Relaxed point defects in V2C (P-3m1)

Each is one defect in a periodic cell, named by the atoms that it adds and removes. Nearby atoms may have rearranged, and its site needn't be the most stable one. Unless it was free, the lattice is the bulk crystal's, which may come from another functional.

Mg in place of one V atom (C24MgV47), relaxed in r2SCAN:
72
Lattice="8.6306 4.9829 0 -8.6306 4.9829 0 28.7688 0 9.0043" pbc="T T T"
C 4.326 2.497 0
C -5.77 4.991 0.003
C -2.887 4.989 0
C 0.001 4.965 0.003
C 5.768 4.993 0.003
C -1.439 7.463 0
V 2.863 1.672 1.131
V -1.441 4.135 1.131
V 1.444 4.133 1.13
V 4.328 4.16 1.145
V 7.209 4.159 1.131
V 10.049 4.157 1.13
V 0.001 6.629 1.145
V 2.877 6.644 1.148
V 5.767 6.659 1.13
V 4.302 9.142 1.145
V 5.754 1.661 1.15
Mg 8.631 6.644 1.261
V 10.072 0.841 3.352
V 5.745 3.313 3.357
V 8.629 3.333 3.351
V 11.515 3.314 3.352
V 14.395 3.318 3.351
V 4.305 5.811 3.352
V 7.154 5.794 3.401
V 10.105 5.79 3.401
V 12.958 5.81 3.357
V 15.819 5.826 3.357
V 8.633 8.348 3.401
V 11.499 8.298 3.351
C 10.069 2.492 4.496
C 12.947 2.491 4.496
C 15.824 2.493 4.517
C 18.7 2.489 4.517
C 8.629 4.983 4.517
C 11.518 4.976 4.511
C 14.386 4.984 4.5
C 17.262 4.996 4.511
C 20.138 4.982 4.496
C 23.003 4.978 4.511
C 12.946 7.472 4.5
C 15.821 7.476 4.5
V 20.142 1.657 5.648
V 12.95 4.15 5.647
V 15.825 4.158 5.648
V 21.572 4.15 5.647
V 24.448 4.152 5.648
V 14.384 6.644 5.647
V 17.261 6.649 5.647
V 20.138 6.644 5.63
V 17.261 1.661 5.66
V 18.708 4.152 5.652
V 23.011 6.651 5.652
V 18.695 9.128 5.652
V 20.136 3.286 7.837
V 25.862 3.342 7.837
V 23.047 8.321 7.837
V 24.466 0.842 7.861
V 22.999 3.328 7.861
V 28.771 3.297 7.868
V 18.721 5.828 7.868
V 21.553 5.824 7.868
V 24.44 5.821 7.863
V 27.331 5.798 7.863
V 30.21 5.797 7.861
V 25.905 8.313 7.863
C 27.269 2.528 8.947
C 30.27 2.526 8.947
C 20.137 4.912 8.947
C 24.443 2.498 9.003
C 31.657 4.989 9.003
C 30.207 7.462 9.003

One V vacancy (C24V47), relaxed in r2SCAN:
71
Lattice="8.6306 4.9829 0 -8.6306 4.9829 0 28.7688 0 9.0043" pbc="T T T"
C 4.317 2.493 0.001
C -5.777 4.996 0.012
C -2.879 4.984 0.001
C 0 4.957 0.012
C 2.879 4.984 0.002
C 5.776 4.996 0.012
C -1.438 7.472 0.001
C 1.438 7.472 0.002
C 4.313 7.476 0.002
V 2.846 1.681 1.136
V 5.754 1.661 1.148
V -1.44 4.116 1.136
V 1.442 4.115 1.135
V 4.324 4.158 1.143
V 7.225 4.169 1.136
V 10.035 4.168 1.135
V 0 6.634 1.143
V 2.877 6.644 1.146
V 5.785 6.666 1.135
V 4.307 9.14 1.143
V 10.074 0.834 3.353
V 5.753 3.315 3.356
V 8.629 3.323 3.353
V 11.508 3.316 3.353
V 14.386 3.323 3.353
V 4.31 5.816 3.353
V 7.186 5.812 3.36
V 10.074 5.808 3.36
V 12.952 5.816 3.356
V 15.817 5.817 3.356
V 8.633 8.311 3.36
V 11.507 8.303 3.353
C 12.943 2.495 4.5
C 15.819 2.495 4.502
C 5.761 4.987 4.494
C 8.63 4.978 4.502
C 11.5 4.987 4.494
C 14.38 4.984 4.503
C 17.261 4.974 4.494
C 20.143 4.984 4.5
C 10.074 7.476 4.502
C 12.949 7.477 4.503
C 15.824 7.47 4.503
C 18.698 7.47 4.5
V 20.136 1.661 5.641
V 18.705 4.149 5.645
V 15.824 4.15 5.641
V 24.455 4.154 5.641
V 14.384 6.644 5.648
V 20.138 6.644 5.641
V 23.016 6.65 5.645
V 18.694 9.133 5.645
V 17.261 1.661 5.651
V 12.94 4.156 5.651
V 21.582 4.156 5.651
V 17.261 6.637 5.651
V 20.138 3.299 7.836
V 25.872 3.334 7.836
V 23.035 8.316 7.836
V 24.472 0.839 7.865
V 22.999 3.334 7.865
V 28.768 3.273 7.904
V 18.743 5.837 7.904
V 21.534 5.839 7.904
V 24.435 5.82 7.864
V 27.334 5.794 7.864
V 30.205 5.793 7.865
V 25.907 8.318 7.864
C 27.308 2.504 9
C 30.23 2.504 9
C 28.769 9.94 9

One C vacancy (C23V48), relaxed in r2SCAN:
71
Lattice="8.6306 4.9829 0 -8.6306 4.9829 0 28.7688 0 9.0043" pbc="T T T"
C -4.315 2.491 0
C -1.429 2.476 0
C 1.43 2.475 0
C 4.315 2.491 0
C -5.772 4.982 0
C -2.877 4.983 0.001
C 0 4.983 0
C 2.877 4.983 -0.001
C 5.772 4.984 0
C -1.43 7.491 0
C 1.429 7.49 0
V 2.858 1.65 1.133
V 5.751 1.658 1.139
V -1.44 4.156 1.139
V 1.439 4.156 1.138
V 4.312 4.151 1.138
V 2.879 6.642 1.138
V 5.773 6.633 1.133
V 0 6.666 1.133
V 4.319 9.135 1.139
V 7.16 4.133 1.194
V 10.102 4.134 1.194
V 8.63 6.682 1.194
V 10.065 0.832 3.35
V 5.763 3.326 3.348
V 11.499 3.328 3.348
V 4.319 5.816 3.35
V 8.629 8.294 3.348
V 11.508 8.301 3.35
V 8.63 3.33 3.365
V 14.384 3.321 3.357
V 7.199 5.81 3.365
V 10.063 5.809 3.365
V 12.945 5.814 3.357
V 15.823 5.814 3.357
C 14.384 0 4.502
C 10.069 2.491 4.502
C 12.944 2.491 4.498
C 15.822 2.489 4.506
C 18.7 2.491 4.502
C 8.631 4.983 4.519
C 11.506 4.985 4.506
C 14.384 4.983 4.502
C 17.263 4.981 4.498
C 20.138 4.983 4.485
C 12.947 7.476 4.498
C 15.825 7.475 4.506
V 12.945 4.152 5.647
V 15.823 4.152 5.647
V 18.706 4.157 5.639
V 21.569 4.155 5.639
V 14.384 6.645 5.647
V 20.139 6.636 5.639
V 17.261 1.665 5.655
V 20.14 1.671 5.656
V 24.45 4.15 5.655
V 17.27 6.637 5.656
V 23.005 6.64 5.656
V 18.703 9.134 5.655
V 20.139 3.284 7.81
V 18.667 5.832 7.81
V 21.609 5.833 7.81
V 24.45 0.831 7.865
V 22.996 3.333 7.871
V 25.889 3.324 7.866
V 28.769 3.3 7.871
V 24.457 5.815 7.866
V 27.33 5.81 7.866
V 30.209 5.81 7.865
V 23.018 8.308 7.865
V 25.911 8.316 7.871
